Relaxed surfaces of MoTa8HfGa2 (Cccm)

Miller indices refer to the conventional cell with roughly a = 7.3 Å, b = 22.2 Å, c = 5.2 Å. A slab's termination, or an adsorbate's site, needn't be the most stable one. Unless it was free, the lattice is the bulk crystal's, which may come from another functional.

A (041) slab (12 Ga, 6 Hf, 6 Mo and 48 Ta atoms), relaxed in r2SCAN with the first 27 atoms held:
72
Lattice="7.3414 0 0 3.6707 15.1608 0 0 0 26.4398" pbc="T T F"
Ta 6.412 5.257 11.281
Ga 1.859 1.553 11.36
Ta 8.309 12.943 11.379
Mo 3.671 3.72 11.614
Ta 4.638 9.658 11.849
Ta 6.412 2.183 11.947
Ga 1.859 5.887 11.867
Ta 7.341 8.099 12.162
Ta 4.553 6.557 12.491
Hf 9.177 10.42 12.559
Ta 6.459 14.283 12.627
Ta 3.671 12.741 12.956
Ta 0.929 3.497 13.171
Ta 6.374 11.183 13.269
Ga 9.153 14.953 13.251
Mo 3.671 1.96 13.504
Ta 2.703 7.898 13.739
Ta 0.929 0.423 13.838
Ga 5.483 4.127 13.758
Ta 7.341 6.339 14.053
Ta 2.788 4.797 14.381
Hf 5.506 8.66 14.449
Ta 8.224 12.523 14.517
Ta 3.671 10.981 14.846
Ta 6.412 1.737 15.061
Ga 5.529 13.193 15.141
Ta 8.309 9.422 15.159
Ta 6.517 8.392 7.796
Mo 3.809 7.452 8.113
Ga 9.184 9.416 8.161
Ta 5.957 5.654 8.384
Ta 4.289 13.348 8.433
Ta 7.339 11.941 8.569
Hf 9.023 14.278 8.64
Ta 4.646 9.969 8.856
Ta 2.952 2.387 9.012
Ta 7.569 1.292 9.102
Ta 8.138 6.884 9.369
Ga 5.528 3.23 9.549
Ta 6.257 14.721 9.565
Mo 3.65 5.599 9.722
Ta 9.996 11.54 9.851
Ta 1.014 3.881 10.089
Ga 5.523 7.663 10.174
Ta 7.321 9.889 10.187
Ta 2.78 8.265 10.586
Hf 5.465 12.166 10.67
Ta 4.536 0.847 10.781
Ta 3.603 14.568 10.939
Mo 3.642 0.191 15.519
Ga 1.828 2.419 15.58
Ta 10.135 13.822 15.746
Ta 4.574 6.101 15.759
Ta 7.249 4.523 16.081
Ta 4.557 3.082 16.255
Hf 1.776 6.885 16.285
Ta 6.439 10.871 16.385
Ta 3.605 9.135 16.759
Ta 1.045 0.058 16.866
Ga 9.182 11.439 16.956
Ta 6.368 7.506 17.111
Mo 7.308 13.526 17.113
Ta 2.567 4.364 17.437
Ga 5.582 0.605 17.506
Ta 4.496 12.247 17.457
Ta 2.988 1.54 17.939
Ta 7.569 2.637 17.896
Ta 8.397 9.027 18.066
Hf 5.353 4.761 18.424
Ta 3.617 7.092 18.414
Ta 7.973 5.771 18.597
Ga 5.559 9.619 18.591

A (120) slab (16 Ga, 8 Hf, 8 Mo and 64 Ta atoms), relaxed in r2SCAN with the first 40 atoms held:
96
Lattice="5.1658 0 0 0 26.6086 0 0 0 28.5156" pbc="T T F"
Ta 2.583 1.79 11.832
Ta 0 8.343 11.943
Hf 2.583 9.69 12.092
Hf 0 22.995 12.092
Ta 0 11.038 12.241
Ta 2.583 17.591 12.352
Ta 1.291 25.649 12.536
Ta 3.874 25.649 12.536
Ta 0 13.587 12.773
Ta 2.583 6.768 12.883
Ga 2.583 14.863 13.043
Ga 0 1.584 13.082
Ta 0 16.094 13.343
Ta 2.583 22.605 13.39
Mo 1.291 4.051 13.623
Mo 3.874 4.051 13.623
Ta 2.583 12.106 13.855
Ta 0 18.617 13.902
Ga 0 6.518 14.163
Ga 2.583 19.848 14.202
Ta 2.583 1.334 14.362
Ta 0 21.124 14.472
Ta 1.291 9.061 14.709
Ta 3.874 9.061 14.709
Ta 2.583 17.119 14.893
Ta 0 23.673 15.004
Hf 0 11.716 15.153
Hf 2.583 25.02 15.153
Ta 0 26.368 15.302
Ta 2.583 6.312 15.413
Ta 1.291 14.371 15.597
Ta 3.874 14.371 15.597
Ta 0 2.308 15.834
Ta 2.583 22.098 15.944
Ga 2.583 3.584 16.104
Ga 0 16.914 16.143
Ta 0 4.815 16.404
Ta 2.583 11.326 16.452
Mo 1.291 19.381 16.684
Mo 3.874 19.381 16.684
Ta 2.583 7.64 7.776
Mo 1.403 0.151 7.861
Mo 3.763 0.151 7.861
Ga 0 2.586 8.108
Ta 2.583 24.249 8.184
Ta 1.326 5.051 8.72
Ta 3.84 5.051 8.72
Hf 0 7.694 8.827
Hf 2.583 20.782 8.778
Ta 0 19.419 8.992
Ta 2.583 2.317 9.176
Ta 0 22.084 9.405
Ta 0 24.795 9.587
Ta 1.276 10.259 9.653
Ta 3.89 10.259 9.653
Ta 2.583 18.152 9.795
Ga 0 12.899 10.035
Ga 2.583 26.091 10.173
Ta 0 0.737 10.309
Ta 2.583 7.293 10.326
Ta 2.583 23.158 10.591
Mo 1.372 15.356 10.718
Mo 3.794 15.356 10.718
Ta 0 3.301 10.865
Ta 2.583 12.701 11.098
Ga 2.583 4.527 11.187
Ga 0 17.808 11.162
Ta 0 5.807 11.383
Ta 1.292 20.34 11.531
Ta 3.874 20.34 11.531
Ta 0 7.317 16.933
Ta 2.583 0.81 16.969
Ga 2.583 8.522 17.245
Ga 0 21.894 17.175
Ta 0 9.904 17.412
Ta 2.583 16.611 17.553
Ta 1.294 24.444 17.761
Ta 3.872 24.444 17.761
Ta 2.583 5.666 18.019
Ta 0 12.433 17.98
Ta 0 15.13 18.177
Hf 0 0.492 18.303
Ta 1.316 3.114 18.537
Ta 3.849 3.114 18.537
Hf 2.583 13.805 18.479
Ta 2.583 21.637 18.478
Ta 0 17.644 18.75
Ta 2.583 10.966 18.914
Ga 0 5.495 19.046
Ga 2.583 18.893 19.188
Ta 0 20.161 19.335
Ta 2.583 0.002 19.545
Ta 0 22.637 19.912
Ga 2.583 23.875 20.287
Ta 0 25.199 20.267
Ta 2.583 21.121 20.881

A (150) slab (12 Ga, 6 Hf, 6 Mo and 48 Ta atoms), relaxed in r2SCAN with the first 28 atoms held:
72
Lattice="5.1658 0 0 0 21.4466 0 0 0 26.3122" pbc="T T F"
Ta 0 13.125 11.091
Ga 0 1.223 11.216
Ta 2.583 17.344 11.207
Ta 2.583 6.494 11.298
Ta 0 10.594 11.701
Ta 1.291 20.137 11.812
Ta 3.874 20.137 11.812
Ga 2.583 9.326 12.004
Ta 0 8.085 12.26
Ta 2.583 1.545 12.48
Hf 0 17.548 12.547
Ta 2.583 12.105 12.614
Ta 0 5.565 12.835
Ga 2.583 4.324 13.091
Ta 1.291 14.959 13.283
Ta 3.874 14.959 13.283
Ta 0 3.055 13.393
Ta 2.583 7.156 13.796
Ga 0 12.427 13.878
Ta 2.583 17.752 13.888
Ta 0 0.524 14.004
Mo 1.291 9.966 14.446
Mo 3.874 9.966 14.446
Hf 2.583 20.689 14.446
Ta 0 19.408 14.889
Ta 2.583 2.18 15.005
Ga 0 7.506 15.014
Ta 2.583 12.777 15.096
Ta 2.583 0.386 7.561
Ga 2.583 3.14 8.118
Ta 0 4.473 8.18
Ta 1.284 13.735 8.405
Ta 3.882 13.735 8.405
Ta 0 1.905 8.524
Hf 0 11.104 8.62
Ta 2.583 16.416 8.736
Ta 2.583 5.852 8.814
Ta 0 20.868 9.085
Ga 2.583 19.532 9.257
Ta 1.319 8.646 9.614
Ta 3.846 8.646 9.614
Ta 0 18.297 9.755
Ta 2.583 0.954 9.958
Ta 2.583 11.479 10.008
Ta 0 15.698 10.135
Ga 0 6.193 10.174
Mo 1.274 3.726 10.618
Mo 3.892 3.726 10.618
Hf 2.583 14.428 10.799
Ta 0 16.87 15.508
Ta 1.293 4.965 15.694
Ta 3.872 4.965 15.694
Ga 2.583 15.595 15.654
Ta 0 14.328 15.976
Hf 0 2.322 16.323
Ta 2.583 7.812 16.329
Ta 0 11.855 16.639
Ta 2.583 18.45 16.57
Ga 2.583 10.644 16.902
Ta 1.28 21.16 16.928
Ta 3.886 21.16 16.928
Ta 0 9.314 17.087
Ta 2.583 2.867 17.603
Ta 2.583 13.65 17.613
Ga 0 18.679 17.671
Ta 0 6.843 17.752
Mo 1.353 16.191 17.968
Mo 3.813 16.191 17.968
Ta 0 4.201 18.28
Hf 2.583 5.605 18.459
Ga 0 13.923 18.645
Ta 2.583 8.472 18.691

A (131) slab (12 Ga, 6 Hf, 6 Mo and 48 Ta atoms), relaxed in r2SCAN with the first 24 atoms held:
72
Lattice="8.9767 0 0 -0.0293 12.7776 0 0 0 25.2042" pbc="T T F"
Mo 8.263 5.968 11.228
Ta 5.278 7.006 11.22
Ta 5.261 10.123 11.169
Ta 2.307 11.176 11.195
Ta 2.288 1.813 11.287
Ta 8.241 2.87 11.26
Ta 2.271 6.489 12.126
Ta 0.751 8.562 12.078
Ta 8.215 10.681 12.062
Ta 6.825 0.208 12.228
Ta 5.312 2.327 12.212
Ta 3.791 4.399 12.164
Ta 6.798 8.018 13.03
Ta 3.774 9.076 13.003
Ta 0.802 0.765 13.121
Ta 0.785 3.882 13.07
Mo 6.776 4.92 13.062
Ta 3.726 12.49 13.095
Ga 4.551 6.441 13.946
Ga 0.025 6.454 13.923
Ga 3.065 2.339 14.036
Ga 7.515 2.352 14.012
Hf 1.53 10.785 13.979
Hf 6.019 10.785 13.979
Ta 8.459 12.554 7.642
Ta 5.113 0.417 7.653
Ta 5.588 3.951 7.725
Ta 2.104 4.644 7.732
Ta 8.103 8.722 7.741
Mo 2.573 7.912 7.835
Ta 2.304 0.133 8.56
Ta 0.76 2.319 8.601
Ta 5.222 8.582 8.624
Ta 3.698 10.693 8.596
Ta 8.283 4.465 8.714
Ta 6.718 6.477 8.7
Ta 6.808 11.129 9.089
Ta 6.793 1.813 9.158
Ta 3.748 2.834 9.211
Ta 0.758 10.119 9.23
Ta 3.708 5.951 9.298
Mo 0.821 7.089 9.26
Hf 0.02 0.103 10.323
Hf 4.606 0.116 10.331
Ga 1.546 4.415 10.396
Ga 5.991 4.362 10.399
Ga 3.001 8.565 10.37
Ga 7.519 8.574 10.357
Mo 5.202 3.814 14.824
Ta 2.413 4.953 14.815
Ta 5.356 0.84 14.856
Ta 2.298 8.018 14.932
Ta 8.156 12.448 14.893
Ta 8.304 9.098 14.952
Ta 6.8 6.437 15.684
Ta 0.823 2.295 15.781
Ta 8.315 4.381 15.826
Ta 5.297 8.572 15.768
Ta 2.406 0.233 15.885
Ta 3.78 10.81 15.875
Mo 3.822 2.724 16.595
Ta 6.972 1.821 16.709
Ta 3.896 6.131 16.698
Ta 0.778 6.953 16.688
Ta 0.898 10.262 16.78
Ta 6.751 11.136 16.789
Ga 5.915 4.304 17.326
Ga 1.793 4.39 17.35
Ga 0.034 0.057 17.404
Ga 4.773 0.237 17.403
Hf 7.553 8.48 17.704
Hf 3.109 8.661 17.724
